Relaxed surfaces of WCs2RbCuS4Se (P21/m)

Miller indices refer to the conventional cell with roughly a = 9.8 Å, b = 7.0 Å, c = 10.2 Å, beta = 107.3°. A slab's termination, or an adsorbate's site, needn't be the most stable one. Unless it was free, the lattice is the bulk crystal's, which may come from another functional.

A (201) slab (12 Cs, 6 Cu, 6 Rb, 24 S, 6 Se and 6 W atoms), relaxed in r2SCAN+rVV10:
60
Lattice="6.9702 0 0 0 25.1301 0 0 0 29.0397" pbc="T T F"
Cs 1.743 3.202 8.948
S 3.501 24.982 9.01
S 6.955 24.982 9.01
S 5.228 8.536 9.492
Se 5.228 4.491 10.025
Rb 1.743 7.975 10.134
S 5.228 12.095 10.124
W 1.743 24.647 10.252
Cs 5.228 22.352 10.58
Cs 1.743 12.58 10.789
W 5.228 10.091 11.017
S 1.743 22.591 11.073
Cu 3.508 5.025 11.386
Cu 6.947 5.025 11.386
Rb 5.228 1.458 11.452
S 1.743 1.023 11.87
Cs 1.743 18.781 12.05
S 0.032 9.874 12.3
S 3.453 9.874 12.3
S 3.503 15.464 12.398
S 6.952 15.464 12.398
Se 1.743 5.705 12.637
Se 5.228 19.929 13.162
W 1.743 15.192 13.666
Cs 5.228 6.928 13.765
S 5.228 24.112 13.778
Cs 5.228 12.674 14.038
Rb 1.743 23.786 14.196
S 1.743 13.147 14.478
Cu 0 20.411 14.52
Cu 3.485 20.411 14.52
S 5.228 2.545 14.562
Rb 5.228 17.037 14.844
Cs 1.743 3.019 15.002
Cs 1.743 8.765 15.275
S 1.743 16.711 15.262
W 5.228 0.501 15.374
Se 1.743 20.894 15.878
Se 5.228 9.988 16.403
S 0.018 0.228 16.641
S 3.467 0.228 16.641
S 3.517 5.818 16.74
S 6.938 5.818 16.74
Cs 5.228 22.042 16.989
S 5.228 14.669 17.17
Rb 1.743 14.235 17.588
Cu 0.023 10.668 17.653
Cu 3.462 10.668 17.653
W 1.743 5.602 18.023
S 5.228 18.232 17.967
Cs 5.228 3.113 18.251
Cs 1.743 18.471 18.46
W 5.228 16.175 18.788
S 1.743 3.597 18.916
Rb 5.228 7.718 18.906
Se 1.743 11.202 19.014
S 1.743 7.157 19.547
S 0.016 15.841 20.029
S 3.469 15.841 20.029
Cs 5.228 12.491 20.092

A (201) slab (20 Cs, 10 Cu, 10 Rb, 40 S, 10 Se and 10 W atoms), relaxed in r2SCAN+rVV10:
100
Lattice="6.9702 0 0 0 25.1301 0 0 0 36.621" pbc="T T F"
Cs 1.743 2.84 8.408
S 3.503 24.637 8.812
S 6.952 24.637 8.812
Se 5.228 4.255 9.295
S 5.228 8.498 9.74
Rb 1.743 8.122 10.09
W 1.743 24.395 10.071
S 5.228 12.072 10.342
Cs 5.228 22.126 10.587
Cu 3.515 4.815 10.65
Cu 6.94 4.815 10.65
S 1.743 22.396 11.033
Rb 5.228 1.375 11.072
Cs 1.743 12.605 11.072
W 5.228 10.075 11.25
S 1.743 0.879 11.577
Se 1.743 5.387 11.939
Cs 1.743 18.881 12.4
S 0.038 9.851 12.521
S 3.448 9.851 12.521
S 3.502 15.499 12.675
S 6.954 15.499 12.675
Cs 5.228 6.517 13.179
Se 5.228 20.019 13.488
S 5.228 24.171 13.56
W 1.743 15.23 13.944
S 5.228 2.63 14.145
Rb 1.743 23.778 14.054
Cs 5.228 12.73 14.251
Cs 1.743 3.07 14.594
S 1.743 13.186 14.771
Cu 3.493 20.574 14.832
Cu 6.962 20.574 14.832
W 5.228 0.633 15.068
Rb 5.228 17.092 15.128
S 1.743 16.756 15.529
Cs 1.743 9.366 15.679
Se 1.743 21.155 16.142
S 0.022 0.427 16.346
S 3.463 0.427 16.346
S 3.509 6.007 16.286
S 6.946 6.007 16.286
Se 5.228 10.464 16.962
Cs 5.228 22.346 17.278
S 5.228 14.674 17.492
W 1.743 5.748 17.551
Rb 1.743 14.31 17.904
Cs 5.228 3.304 17.965
S 5.228 18.233 18.225
Cu 0 10.974 18.311
Cu 3.485 10.974 18.311
S 1.743 3.715 18.396
Rb 5.228 7.639 18.717
Cs 1.743 18.644 18.656
S 1.743 7.274 19.129
W 5.228 16.2 19.07
Cs 1.743 24.732 19.343
Se 1.743 11.484 19.659
S 0.024 15.941 20.335
S 3.461 15.941 20.335
S 3.507 21.521 20.275
S 6.948 21.521 20.275
Se 5.228 0.793 20.479
Cs 5.228 12.582 20.942
S 5.228 5.192 21.092
Rb 1.743 4.856 21.493
W 1.743 21.316 21.553
Cu 0.008 1.374 21.789
Cu 3.477 1.374 21.789
S 5.228 8.762 21.85
Cs 5.228 18.879 22.027
Cs 1.743 9.218 22.37
S 1.743 19.318 22.476
Rb 5.228 23.3 22.567
W 5.228 6.718 22.677
Se 1.743 1.929 23.133
S 1.743 22.907 23.061
Cs 1.743 15.431 23.442
S 0.017 6.45 23.946
S 3.469 6.45 23.946
S 3.523 12.098 24.1
S 6.933 12.098 24.1
Cs 5.228 3.067 24.221
Se 5.228 16.561 24.682
S 5.228 21.069 25.044
W 1.743 11.873 25.371
Cs 5.228 9.343 25.549
Rb 1.743 20.573 25.549
S 5.228 24.682 25.589
Cu 0.03 17.133 25.971
Cu 3.455 17.133 25.971
Cs 1.743 24.952 26.034
S 1.743 9.876 26.279
Rb 5.228 13.826 26.531
W 5.228 22.683 26.55
S 1.743 13.45 26.881
Se 1.743 17.693 27.326
S 0.018 22.441 27.809
S 3.467 22.441 27.809
Cs 5.228 19.109 28.213
